Relaxed structures from a DFT study of these cases:
- Ge on In's site with added H near the interface of amorphous Al2O3 on bixbyite In2O3(001)
- Ge on In's site near the interface of amorphous Al2O3 on bixbyite In2O3(001)

They can include metastable forms and reference structures, such as a clean host or a free molecule. Learned potentials proposed many of the starting structures, and made any amorphous part.

A periodic cell (Al44HIn48O138, charge +1), relaxed in HSE06:
231
Lattice="10.1571 0 0 0 10.1571 0 0 0 26.5713" pbc="T T T"
O 6.439 3.998 0.169
O 1.945 4.508 0.261
O 3.864 9.5 0.358
In 2.676 7.79 0.935
In 7.863 2.698 1.111
In 0.076 4.965 1.069
In 7.599 7.767 1.133
In 0.204 9.848 1.06
In 5.285 0.588 1.243
In 2.704 2.799 1.233
In 5.343 5.44 1.254
O 9.303 1.25 2.099
O 1.186 6.437 2.136
O 6.304 9.105 2.129
O 4.188 4.054 2.244
O 3.996 6.802 2.32
O 1.704 9.178 2.409
O 8.73 4.139 2.484
O 6.783 6.351 2.524
O 9.062 8.676 2.467
O 3.657 1.354 2.552
O 6.489 1.746 2.636
O 1.367 3.636 2.683
In 7.816 0.134 3.311
In 2.644 5.253 3.297
In 0.472 7.771 3.626
In 5.508 7.767 3.646
In 9.966 2.68 3.665
In 4.906 2.689 3.764
In 2.653 0.163 3.976
In 7.78 5.231 4.051
O 3.998 8.727 4.749
O 1.334 1.708 4.827
O 9.102 6.813 4.785
O 6.779 9.195 4.844
O 8.736 1.28 4.866
O 6.427 3.689 4.869
O 3.646 4.148 4.911
O 1.727 6.367 4.869
O 6.309 6.441 5.238
O 1.245 9.117 5.2
O 4.084 1.34 5.28
O 9.188 4.042 5.263
In 0.147 0.505 6.203
In 2.662 2.714 6.204
In 7.779 2.702 6.223
In 5.199 4.91 6.238
In 0.164 5.597 6.186
In 2.661 7.785 6.197
In 7.75 7.796 6.173
In 5.213 9.955 6.177
O 6.341 1.344 7.145
O 1.25 4.061 7.204
O 4.078 6.437 7.205
O 9.172 9.135 7.162
O 8.742 6.389 7.513
O 3.633 9.21 7.534
O 1.697 1.296 7.579
O 9.1 1.736 7.641
O 6.765 4.111 7.65
O 1.331 6.826 7.636
O 6.401 8.743 7.619
O 4.002 3.663 7.665
In 7.748 0.157 8.382
In 2.657 5.248 8.428
In 5.524 2.617 8.686
In 0.47 2.718 8.747
In 4.847 7.798 8.724
In 9.953 7.811 8.728
In 7.811 5.3 9.024
In 2.659 0.173 9.086
O 9.019 3.696 9.85
O 6.405 6.745 9.813
O 6.779 1.285 9.912
O 3.996 1.728 9.931
O 1.312 8.783 9.873
O 8.708 9.208 9.919
O 1.657 4.137 9.974
O 3.598 6.418 9.961
O 1.216 1.382 10.342
O 9.184 6.448 10.3
O 4.077 9.149 10.301
O 6.119 3.902 10.457
H 5.433 3.56 11.081
In 5.175 0.519 11.323
In 7.832 2.637 11.278
In 2.64 2.682 11.344
In 0.108 4.897 11.303
In 5.176 5.774 11.315
In 7.728 7.8 11.27
In 2.641 7.852 11.296
In 0.108 9.998 11.296
O 4.156 4.048 12.111
O 6.282 9.135 12.214
O 1.211 6.442 12.339
O 9.174 1.36 12.383
O 6.398 1.817 12.608
O 8.728 4.112 12.612
O 6.78 6.386 12.587
O 9.083 8.775 12.621
O 1.663 9.209 12.648
O 1.337 3.665 12.735
O 3.982 6.913 12.707
O 3.606 1.32 12.829
In 7.656 0.122 13.442
In 2.697 5.28 13.388
In 0.374 7.757 13.798
In 4.903 2.711 13.888
In 9.988 2.731 13.928
In 5.503 7.751 13.964
In 7.85 5.301 14.14
In 2.549 0.064 14.285
O 3.781 4.226 14.776
O 8.896 6.978 14.838
O 6.982 8.943 14.878
O 4.157 9.057 14.98
O 1.047 1.409 15.066
O 6.699 3.561 15.083
O 8.667 1.123 15.187
O 5.806 1.223 15.189
O 6.092 6.12 15.227
O 2.142 6.281 15.242
O 9.324 4.166 15.311
O 1.091 8.91 15.417
Al 7.246 1.995 15.791
Al 8.004 8.059 15.95
Al 4.77 0.135 16.09
Al 10.136 0.167 16.089
O 3.336 1.171 16.219
Al 6.033 4.735 16.267
Al 3.044 4.91 16.275
O 1.581 3.858 16.39
Al 1.91 2.087 16.72
Al 0.034 4.758 16.712
Al 1.664 7.264 16.682
O 9.136 9.054 16.912
O 4.616 4.086 17.096
O 0.091 6.489 17.172
O 7.057 7.587 17.348
O 7.462 4.868 17.392
O 0.638 1.065 17.52
O 7.291 2.057 17.551
O 2.836 6.098 17.632
O 5.566 9.892 17.579
O 1.457 8.481 18.014
O 9.757 3.924 18.304
O 2.446 2.78 18.446
Al 7.994 3.459 18.421
Al 7.593 6.315 18.405
Al 9.858 8.143 18.362
Al 4.166 3.204 18.555
Al 5.851 8.288 18.577
Al 6.498 0.812 18.72
O 4.135 7.983 18.958
Al 0.759 0.706 19.267
Al 1.094 3.589 19.345
Al 2.598 8.708 19.344
O 4.999 1.811 19.367
Al 3.348 6.212 19.394
O 6.212 6.595 19.398
O 8.904 6.955 19.443
O 4.289 4.567 19.646
O 6.818 9.406 19.588
O 9.738 9.542 19.596
O 6.929 3.912 19.719
O 2.456 0.261 19.751
O 7.709 1.45 20.031
O 0.299 2.195 20.156
O 1.884 4.882 20.237
O 2.11 7.324 20.298
Al 5.942 5.32 20.597
Al 8.236 9.838 20.652
Al 3.929 1.02 20.772
Al 6.49 2.575 20.918
O 4.285 6.265 21.206
Al 8.569 6.788 21.253
Al 3.691 4.247 21.411
O 3.097 2.484 21.5
Al 9.266 2.272 21.559
Al 1.669 6.167 21.637
O 5.532 1.236 21.729
O 7.311 5.682 21.731
O 5.449 3.953 21.784
O 7.899 8.378 21.791
O 3.738 9.506 21.773
O 9.18 0.542 22.007
O 10.058 6.123 21.994
O 7.76 2.951 22.104
Al 3.989 7.725 22.189
O 0.149 3.398 22.49
O 2.492 4.68 22.677
Al 1.827 2.868 22.808
O 1.497 0.986 22.947
O 2.406 7.356 22.861
Al 6.946 4.247 23.083
Al 2.94 0.01 23.203
Al 6.943 8.314 23.334
Al 0.009 0.094 23.399
Al 9.972 4.964 23.394
Al 5.73 1.205 23.474
O 5.226 7.742 23.478
O 0.122 8.591 23.958
O 6.9 10.039 23.976
O 4.112 0.937 24.124
O 6.166 2.743 24.169
O 8.443 4.699 24.16
O 6.133 5.398 24.177
O 7.956 7.414 24.435
Al 1.766 7.716 24.535
O 1.645 3.17 24.589
O 0.868 5.888 24.556
O 2.506 9.364 24.657
O 9.491 1.07 24.78
Al 4.835 6.367 24.889
Al 2.324 4.877 25.15
Al 7.506 5.839 25.236
O 4.106 4.603 25.296
Al 7.926 0.365 25.372
Al 9.459 7.802 25.395
O 3.143 6.83 25.46
Al 0.466 2.27 25.572
Al 5.262 3.284 25.574
Al 3.227 0.491 25.748
O 6.031 6.734 26.292
O 0.883 8.097 26.332
O 8.618 9.168 26.314
O 4.213 2.022 26.436
O 1.587 1.19 26.531
O 6.949 1.169 26.531
O 8.794 6.363 26.538
O 9.581 3.233 26.566

A periodic cell (Al44HIn48O138, charge +1), relaxed in HSE06:
231
Lattice="10.1571 0 0 0 10.1571 0 0 0 26.5713" pbc="T T T"
O 1.577 1.104 0.004
O 9.582 3.188 0.001
O 6.492 3.959 0.21
O 1.955 4.503 0.204
O 3.866 9.447 0.353
In 2.666 7.739 0.909
In 0.096 4.956 1
In 7.882 2.665 1.138
In 7.599 7.73 1.127
In 0.211 9.806 1.075
In 5.276 0.551 1.249
In 2.717 2.805 1.209
In 5.31 5.396 1.204
O 9.309 1.217 2.11
O 1.183 6.404 2.13
O 6.314 9.081 2.124
O 4.188 4.035 2.289
O 3.992 6.774 2.3
O 1.713 9.131 2.414
O 8.779 4.13 2.469
O 6.768 6.317 2.497
O 9.064 8.639 2.47
O 3.661 1.33 2.556
O 6.495 1.707 2.644
O 1.407 3.605 2.692
In 7.823 0.105 3.318
In 2.645 5.236 3.298
In 9.976 2.668 3.65
In 0.483 7.74 3.627
In 5.51 7.76 3.619
In 4.918 2.653 3.766
In 2.66 0.127 3.966
In 7.814 5.23 4.004
O 1.324 1.671 4.811
O 6.452 3.693 4.804
O 9.113 6.802 4.798
O 4.009 8.705 4.752
O 8.741 1.266 4.864
O 1.738 6.334 4.873
O 6.781 9.196 4.852
O 3.683 4.127 5.005
O 6.34 6.471 5.193
O 1.251 9.095 5.203
O 4.079 1.329 5.294
O 9.198 4.027 5.252
In 0.141 0.481 6.206
In 2.609 2.692 6.158
In 7.773 2.688 6.197
In 5.275 4.966 6.157
In 0.14 5.583 6.205
In 2.671 7.761 6.191
In 7.76 7.792 6.187
In 5.223 9.956 6.2
O 6.349 1.359 7.185
O 1.269 4.063 7.206
O 4.081 6.344 7.218
O 9.178 9.117 7.173
O 6.701 4.138 7.545
O 8.713 6.354 7.546
O 3.637 9.159 7.541
O 1.715 1.292 7.581
O 9.106 1.732 7.63
O 1.308 6.843 7.624
O 6.401 8.744 7.614
O 3.847 3.48 7.934
In 7.761 0.147 8.397
In 2.592 5.33 8.47
H 3.455 2.894 8.613
In 0.475 2.704 8.764
In 5.718 2.672 8.818
In 4.863 7.79 8.759
In 9.933 7.791 8.767
In 2.663 0.142 9.099
In 7.761 5.267 9.095
O 6.407 6.83 9.847
O 4.016 1.765 9.896
O 9.108 3.68 9.866
O 1.325 8.758 9.889
O 8.727 9.211 9.931
O 6.832 1.265 9.963
O 1.7 4.13 9.981
O 3.622 6.418 9.969
O 1.262 1.37 10.346
O 6.395 4.076 10.314
O 9.191 6.44 10.326
O 4.085 9.182 10.312
In 5.191 0.544 11.341
In 7.814 2.732 11.316
In 0.141 4.901 11.32
In 5.252 5.623 11.298
In 7.727 7.804 11.296
In 2.687 7.85 11.325
In 0.121 10.01 11.309
In 2.669 2.687 11.376
O 4.129 4.06 12.166
O 6.295 9.157 12.227
O 9.19 1.391 12.384
O 1.24 6.452 12.357
O 6.418 1.835 12.618
O 6.807 6.377 12.611
O 9.101 8.787 12.634
O 8.771 4.144 12.659
O 4.037 6.895 12.688
O 1.687 9.223 12.657
O 3.628 1.332 12.836
O 1.361 3.675 12.759
In 7.68 0.154 13.433
In 2.738 5.298 13.407
In 0.402 7.773 13.809
In 4.934 2.772 13.852
In 10.001 2.759 13.949
In 5.517 7.765 13.945
In 7.888 5.335 14.178
In 2.552 0.097 14.294
O 3.868 4.3 14.823
O 8.934 7.005 14.88
O 6.99 8.975 14.865
O 4.173 9.103 14.98
O 1.07 1.453 15.099
O 6.735 3.602 15.077
O 8.684 1.151 15.195
O 5.812 1.293 15.18
O 6.125 6.169 15.264
O 2.151 6.311 15.259
O 9.37 4.19 15.368
O 1.107 8.95 15.42
Al 7.266 2.034 15.792
Al 8.005 8.097 15.939
Al 4.779 0.206 16.067
Al 10.15 0.202 16.103
O 3.342 1.21 16.277
Al 6.024 4.748 16.255
Al 3.1 4.97 16.305
O 1.642 3.916 16.45
Al 1.724 7.319 16.692
Al 1.919 2.131 16.769
Al 0.083 4.791 16.768
O 9.139 9.08 16.91
O 4.643 4.104 17.155
O 0.173 6.521 17.238
O 7.055 7.642 17.346
O 7.473 4.894 17.385
O 0.627 1.109 17.547
O 5.639 9.99 17.525
O 7.331 2.108 17.554
O 3.022 6.229 17.615
O 1.446 8.558 17.991
Al 9.846 8.142 18.337
Al 8.019 3.51 18.433
O 9.792 3.977 18.379
Al 7.481 6.329 18.394
O 2.428 2.822 18.525
Al 5.876 8.43 18.483
Al 4.152 3.24 18.608
Al 6.525 0.88 18.714
O 4.187 8.209 18.936
O 5.975 6.523 19.248
Al 0.736 0.72 19.289
Al 3.775 6.417 19.32
Al 2.584 8.761 19.302
O 5 1.833 19.385
O 8.791 6.978 19.425
Al 1.099 3.594 19.479
O 6.832 9.44 19.566
O 9.734 9.529 19.615
O 6.909 3.935 19.712
O 4.214 4.596 19.715
O 2.43 0.282 19.781
O 7.7 1.47 20.034
O 2.199 7.265 20.132
O 0.272 2.186 20.208
O 1.826 4.732 20.621
Al 5.908 5.303 20.61
Al 8.225 9.877 20.656
Al 3.936 1.02 20.783
Al 6.497 2.585 20.925
O 4.379 6.362 21.198
Al 8.514 6.836 21.238
O 3.093 2.44 21.532
Al 3.628 4.226 21.497
Al 1.577 6.313 21.468
Al 9.311 2.293 21.643
O 5.549 1.234 21.742
O 7.269 5.729 21.691
O 5.445 3.949 21.791
O 7.859 8.417 21.789
O 3.739 9.501 21.782
O 9.16 0.554 22.035
O 10.015 6.183 21.952
O 7.785 2.993 22.097
Al 4.008 7.739 22.223
O 0.215 3.406 22.576
O 2.372 7.313 22.765
Al 1.894 2.816 22.918
O 1.48 0.948 22.953
Al 6.917 4.244 23.086
O 2.789 4.48 23.062
Al 2.934 0.003 23.202
Al 6.925 8.334 23.344
Al -0.001 0.063 23.407
Al 9.962 4.995 23.365
Al 5.714 1.204 23.488
O 5.218 7.764 23.523
O 0.125 8.555 23.941
O 6.886 10.044 23.994
O 4.095 0.926 24.136
O 8.428 4.727 24.122
O 6.16 2.743 24.18
O 6.116 5.405 24.164
O 7.953 7.426 24.422
O 0.895 5.846 24.505
Al 1.762 7.65 24.49
O 2.516 9.306 24.63
O 1.692 3.014 24.692
O 9.484 1.024 24.796
Al 4.851 6.369 24.918
Al 2.411 4.773 25.032
Al 7.505 5.852 25.212
Al 7.915 0.343 25.39
O 3.155 6.802 25.384
Al 9.461 7.795 25.391
O 4.203 4.613 25.544
Al 0.461 2.192 25.617
Al 5.312 3.233 25.639
Al 3.213 0.437 25.754
O 6.066 6.733 26.292
O 0.887 8.056 26.317
O 8.618 9.146 26.325
O 6.935 1.157 26.536
O 4.22 1.973 26.454
O 8.808 6.346 26.507

A periodic cell (Al44HIn48O138, net moment 1 μB), relaxed in HSE06:
231
Lattice="10.1571 0 0 0 10.1571 0 0 0 26.5713" pbc="T T T"
O 6.444 3.996 0.174
O 1.946 4.496 0.257
O 3.872 9.491 0.36
In 2.679 7.783 0.954
In 7.87 2.692 1.123
In 0.086 4.954 1.086
In 7.612 7.763 1.149
In 0.212 9.842 1.077
In 2.712 2.794 1.242
In 5.291 0.578 1.251
In 5.356 5.44 1.272
O 9.313 1.245 2.101
O 1.196 6.433 2.143
O 6.314 9.099 2.133
O 4.191 4.051 2.243
O 4.007 6.798 2.331
O 1.714 9.172 2.414
O 3.663 1.347 2.549
O 8.741 4.136 2.484
O 6.798 6.349 2.527
O 9.076 8.669 2.475
O 6.499 1.734 2.631
O 1.372 3.635 2.683
In 7.825 0.129 3.33
In 2.652 5.246 3.321
In 9.982 2.675 3.685
In 0.48 7.761 3.651
In 5.523 7.769 3.67
In 4.918 2.687 3.765
In 2.665 0.158 3.992
In 7.795 5.23 4.062
O 1.354 1.703 4.84
O 6.445 3.689 4.827
O 9.108 6.81 4.807
O 4.007 8.728 4.758
O 8.753 1.278 4.864
O 3.659 4.137 4.916
O 1.726 6.357 4.879
O 6.792 9.191 4.853
O 6.321 6.443 5.235
O 1.252 9.112 5.203
O 4.104 1.334 5.262
O 9.21 4.039 5.257
In 0.154 0.497 6.223
In 2.688 2.706 6.234
In 7.789 2.708 6.228
In 5.222 4.906 6.243
In 0.156 5.588 6.229
In 2.668 7.77 6.211
In 7.754 7.782 6.214
In 5.231 9.962 6.206
O 6.377 1.361 7.159
O 1.271 4.051 7.21
O 4.095 6.439 7.198
O 9.181 9.123 7.175
O 3.624 9.175 7.545
O 1.699 1.282 7.589
O 9.122 1.734 7.639
O 6.797 4.127 7.561
O 8.729 6.366 7.555
O 1.33 6.817 7.646
O 6.403 8.759 7.621
H 4.17 1.253 7.702
O 4.027 3.688 7.683
In 7.758 0.174 8.402
In 2.678 5.253 8.442
In 0.495 2.711 8.77
In 5.575 2.714 8.784
In 4.859 7.796 8.753
In 9.949 7.791 8.762
In 2.677 0.174 9.115
In 7.767 5.254 9.095
O 6.411 6.832 9.835
O 6.788 1.296 9.933
O 9.112 3.673 9.872
O 1.325 8.768 9.891
O 8.723 9.22 9.928
O 4.016 1.759 9.979
O 1.703 4.138 9.987
O 3.631 6.397 9.965
O 6.367 4.077 10.304
O 9.189 6.444 10.328
O 4.083 9.168 10.314
O 1.252 1.373 10.358
In 5.192 0.545 11.335
In 7.779 2.723 11.283
In 0.135 4.892 11.305
In 5.245 5.617 11.282
In 2.681 7.834 11.304
In 7.721 7.804 11.274
In 0.117 10.009 11.302
In 2.671 2.699 11.364
O 4.131 4.056 12.177
O 6.289 9.152 12.226
O 9.171 1.381 12.377
O 1.233 6.44 12.35
O 6.417 1.823 12.637
O 8.749 4.13 12.636
O 6.796 6.38 12.599
O 9.091 8.783 12.627
O 4.026 6.888 12.683
O 1.677 9.202 12.66
O 1.349 3.665 12.755
O 3.617 1.319 12.859
In 7.673 0.139 13.43
In 2.735 5.285 13.389
In 0.386 7.761 13.788
In 4.916 2.741 13.864
In 9.988 2.736 13.917
In 5.518 7.754 13.928
In 7.868 5.319 14.147
In 2.562 0.065 14.286
O 3.818 4.253 14.815
O 8.914 6.992 14.855
O 6.985 8.961 14.875
O 4.168 9.054 14.986
O 1.054 1.411 15.075
O 6.714 3.576 15.089
O 8.672 1.129 15.201
O 5.796 1.251 15.213
O 6.115 6.15 15.247
O 9.337 4.168 15.327
O 2.141 6.281 15.254
O 1.101 8.902 15.434
Al 7.248 2.006 15.792
Al 7.999 8.072 15.946
Al 4.777 0.138 16.09
Al 10.138 0.174 16.089
O 3.334 1.156 16.254
Al 6.024 4.746 16.254
Al 3.05 4.927 16.287
O 1.595 3.864 16.417
Al 1.914 2.086 16.722
Al 0.049 4.771 16.716
Al 1.665 7.292 16.669
O 9.138 9.061 16.918
O 4.629 4.099 17.123
O 0.102 6.501 17.191
O 7.457 4.88 17.396
O 7.065 7.607 17.36
O 0.637 1.071 17.528
O 7.302 2.062 17.56
O 2.845 6.117 17.642
O 5.572 9.898 17.588
O 1.46 8.493 18.025
O 9.759 3.936 18.313
Al 7.994 3.477 18.412
Al 7.591 6.324 18.403
Al 9.861 8.14 18.357
O 2.452 2.774 18.464
Al 4.17 3.204 18.561
Al 5.855 8.299 18.58
Al 6.509 0.816 18.721
O 4.143 7.993 18.977
Al 0.762 0.705 19.268
Al 1.096 3.589 19.346
O 5.01 1.816 19.383
Al 3.358 6.219 19.397
O 6.213 6.596 19.403
O 8.902 6.957 19.449
Al 2.6 8.711 19.351
O 6.82 9.411 19.598
O 9.741 9.539 19.604
O 6.935 3.908 19.725
O 4.29 4.567 19.658
O 2.459 0.262 19.765
O 7.717 1.446 20.048
O 0.301 2.193 20.16
O 1.882 4.879 20.247
O 2.117 7.325 20.307
Al 5.946 5.316 20.597
Al 8.241 9.835 20.657
Al 3.933 1.02 20.777
Al 6.489 2.571 20.92
O 4.289 6.264 21.215
Al 8.57 6.786 21.253
Al 3.692 4.247 21.416
O 3.101 2.483 21.511
Al 9.26 2.267 21.553
Al 1.671 6.165 21.64
O 5.533 1.234 21.739
O 7.313 5.68 21.735
O 5.451 3.951 21.79
O 7.902 8.375 21.797
O 3.742 9.504 21.781
O 9.183 0.538 22.014
O 10.059 6.122 21.997
O 7.759 2.948 22.111
Al 3.991 7.723 22.195
O 0.147 3.393 22.49
O 2.492 4.678 22.684
Al 1.824 2.864 22.808
O 2.407 7.353 22.868
O 1.501 0.981 22.951
Al 6.946 4.246 23.087
Al 2.945 0.008 23.21
Al 6.946 8.311 23.34
Al 0.013 0.091 23.405
Al 9.973 4.96 23.396
Al 5.736 1.203 23.483
O 5.229 7.741 23.484
O 0.125 8.589 23.964
O 6.907 10.036 23.982
O 4.118 0.931 24.132
O 6.168 2.743 24.176
O 8.444 4.698 24.163
O 6.137 5.399 24.18
O 7.959 7.412 24.441
Al 1.77 7.713 24.545
O 1.645 3.163 24.588
O 0.87 5.882 24.558
O 2.51 9.361 24.662
O 9.497 1.066 24.785
Al 4.837 6.359 24.898
Al 2.326 4.87 25.149
Al 7.508 5.837 25.244
O 4.108 4.594 25.291
Al 7.933 0.361 25.379
Al 9.463 7.798 25.403
O 3.147 6.823 25.464
Al 0.472 2.266 25.58
Al 5.266 3.28 25.584
Al 3.232 0.485 25.757
O 6.033 6.727 26.296
O 0.89 8.089 26.334
O 8.625 9.165 26.321
O 4.218 2.016 26.439
O 1.594 1.185 26.534
O 6.952 1.169 26.53
O 8.799 6.361 26.542
O 9.583 3.229 26.566

A periodic cell (Al44HIn48O138, charge -1), relaxed in HSE06:
231
Lattice="10.1571 0 0 0 10.1571 0 0 0 26.5713" pbc="T T T"
O 6.45 4.011 0.162
O 1.942 4.486 0.247
O 3.877 9.485 0.347
In 2.676 7.782 0.965
In 7.871 2.692 1.127
In 0.091 4.947 1.097
In 0.208 9.842 1.084
In 2.719 2.792 1.242
In 7.616 7.767 1.161
In 5.291 0.574 1.251
In 5.363 5.449 1.286
O 9.31 1.245 2.084
O 1.2 6.434 2.137
O 6.314 9.101 2.131
O 4.198 4.046 2.229
O 4.009 6.797 2.333
O 1.717 9.171 2.399
O 3.665 1.342 2.529
O 8.744 4.138 2.476
O 6.801 6.359 2.529
O 9.077 8.671 2.475
O 6.504 1.734 2.619
O 1.372 3.639 2.667
In 2.662 5.237 3.328
In 7.817 0.127 3.355
In 10.003 2.663 3.683
In 0.475 7.755 3.657
In 5.527 7.791 3.703
In 4.926 2.682 3.765
In 2.679 0.148 3.993
In 7.797 5.234 4.064
O 8.793 1.272 4.843
O 1.379 1.696 4.826
O 6.461 3.691 4.804
O 9.103 6.809 4.808
O 3.993 8.729 4.757
O 3.667 4.124 4.905
O 1.712 6.335 4.869
O 6.775 9.198 4.867
O 4.114 1.334 5.233
O 9.228 4.038 5.236
O 6.322 6.438 5.233
O 1.246 9.098 5.182
In 0.175 0.487 6.226
In 7.833 2.714 6.218
In 5.233 4.886 6.247
In 0.147 5.574 6.244
In 2.664 7.727 6.194
In 7.738 7.792 6.221
In 2.72 2.673 6.26
In 5.166 10.02 6.329
O 6.523 1.335 7.076
O 1.273 4.035 7.21
O 4.099 6.397 7.187
O 9.195 9.107 7.167
O 6.789 4.091 7.547
O 3.569 9.044 7.538
O 1.699 1.273 7.571
O 9.166 1.734 7.638
O 8.714 6.357 7.554
O 1.319 6.783 7.643
O 6.396 8.754 7.639
O 4.016 3.694 7.677
H 4.328 1.097 7.913
In 7.788 0.173 8.383
In 2.682 5.236 8.44
In 5.509 2.578 8.708
In 4.851 7.768 8.741
In 0.512 2.702 8.776
In 9.97 7.788 8.761
In 2.82 0.255 9.05
In 7.745 5.222 9.079
O 6.41 6.815 9.833
O 6.793 1.268 9.924
O 9.113 3.67 9.872
O 1.351 8.787 9.873
O 8.736 9.214 9.92
O 1.699 4.149 10.004
O 3.631 6.387 9.969
O 4.031 1.823 10.149
O 1.28 1.381 10.348
O 6.345 4.046 10.275
O 9.184 6.439 10.32
O 4.114 9.177 10.308
In 7.723 7.8 11.25
In 7.759 2.72 11.253
In 0.129 4.899 11.298
In 5.249 5.595 11.264
In 2.691 7.858 11.274
In 0.146 10.013 11.263
In 5.202 0.548 11.356
In 2.65 2.711 11.414
O 4.135 4.079 12.222
O 6.3 9.148 12.231
O 1.236 6.447 12.347
O 9.186 1.382 12.364
O 8.743 4.126 12.633
O 6.798 6.381 12.594
O 9.1 8.787 12.606
O 6.435 1.821 12.657
O 4.028 6.914 12.676
O 1.683 9.207 12.666
O 1.347 3.689 12.787
O 3.608 1.333 12.937
In 7.7 0.137 13.409
In 2.748 5.316 13.393
In 0.386 7.772 13.767
In 9.977 2.738 13.906
In 4.918 2.757 13.868
In 5.524 7.769 13.911
In 7.872 5.328 14.134
In 2.56 0.062 14.297
O 3.849 4.304 14.838
O 8.92 7.001 14.853
O 6.99 8.979 14.871
O 4.166 9.049 15.008
O 1.047 1.417 15.089
O 6.713 3.585 15.088
O 8.668 1.135 15.203
O 5.776 1.271 15.241
O 6.135 6.174 15.25
O 9.335 4.173 15.33
O 2.125 6.287 15.262
O 1.093 8.902 15.441
Al 7.242 2.01 15.788
Al 7.992 8.075 15.938
Al 4.766 0.144 16.101
Al 10.127 0.183 16.09
Al 6.004 4.756 16.234
O 3.321 1.15 16.294
Al 3.043 4.945 16.293
O 1.596 3.873 16.427
Al 1.901 2.089 16.724
Al 0.048 4.782 16.71
Al 1.65 7.315 16.659
O 9.13 9.066 16.919
O 4.628 4.109 17.138
O 0.095 6.512 17.197
O 7.441 4.889 17.391
O 7.062 7.621 17.363
O 0.62 1.08 17.535
O 7.303 2.064 17.562
O 2.838 6.134 17.647
O 5.567 9.902 17.598
O 1.451 8.503 18.03
O 9.75 3.947 18.309
Al 7.984 3.491 18.399
Al 7.582 6.331 18.396
Al 9.851 8.143 18.354
O 2.442 2.777 18.474
Al 4.16 3.205 18.562
Al 5.849 8.305 18.58
Al 6.508 0.82 18.721
O 4.138 8.001 18.986
Al 0.753 0.708 19.269
Al 1.083 3.595 19.342
O 5.006 1.821 19.387
Al 3.347 6.223 19.399
O 6.203 6.598 19.399
O 8.891 6.961 19.449
Al 2.592 8.716 19.353
O 6.814 9.413 19.604
O 9.733 9.541 19.608
O 6.929 3.908 19.722
O 4.278 4.568 19.663
O 2.45 0.267 19.77
O 7.711 1.444 20.056
O 0.291 2.198 20.159
O 1.867 4.889 20.24
O 2.11 7.331 20.311
Al 5.939 5.317 20.592
Al 8.235 9.836 20.661
Al 3.927 1.022 20.778
Al 6.482 2.573 20.918
O 4.283 6.267 21.216
Al 8.562 6.788 21.252
Al 3.688 4.25 21.417
Al 9.25 2.268 21.549
O 3.096 2.486 21.51
Al 1.662 6.168 21.64
O 5.527 1.236 21.741
O 7.306 5.681 21.729
O 5.445 3.953 21.788
O 7.896 8.376 21.799
O 3.736 9.506 21.778
O 9.178 0.54 22.016
O 10.05 6.123 21.996
O 7.751 2.952 22.11
Al 3.983 7.725 22.195
O 0.138 3.395 22.485
O 2.483 4.681 22.674
Al 1.815 2.865 22.802
O 1.496 0.981 22.942
O 2.399 7.356 22.868
Al 6.939 4.248 23.087
Al 2.939 0.008 23.207
Al 6.94 8.311 23.343
Al 0.009 0.092 23.406
Al 9.964 4.959 23.397
Al 5.732 1.205 23.485
O 5.223 7.747 23.48
O 0.116 8.589 23.96
O 6.905 10.039 23.98
O 4.114 0.928 24.126
O 6.161 2.748 24.17
O 8.435 4.7 24.161
O 6.131 5.406 24.172
O 7.952 7.41 24.439
O 1.64 3.163 24.578
O 0.866 5.878 24.55
Al 1.762 7.713 24.551
O 2.502 9.362 24.658
O 9.495 1.07 24.781
Al 4.83 6.354 24.901
Al 2.322 4.87 25.146
O 4.103 4.59 25.274
Al 7.497 5.836 25.253
Al 7.932 0.365 25.38
Al 9.455 7.798 25.405
O 3.14 6.818 25.458
Al 0.473 2.268 25.582
Al 5.266 3.283 25.585
Al 3.231 0.485 25.756
O 6.025 6.725 26.291
O 0.888 8.083 26.323
O 8.621 9.167 26.318
O 4.219 2.017 26.428
O 1.595 1.185 26.524
O 6.944 1.181 26.516
O 8.793 6.364 26.54
O 9.578 3.234 26.556
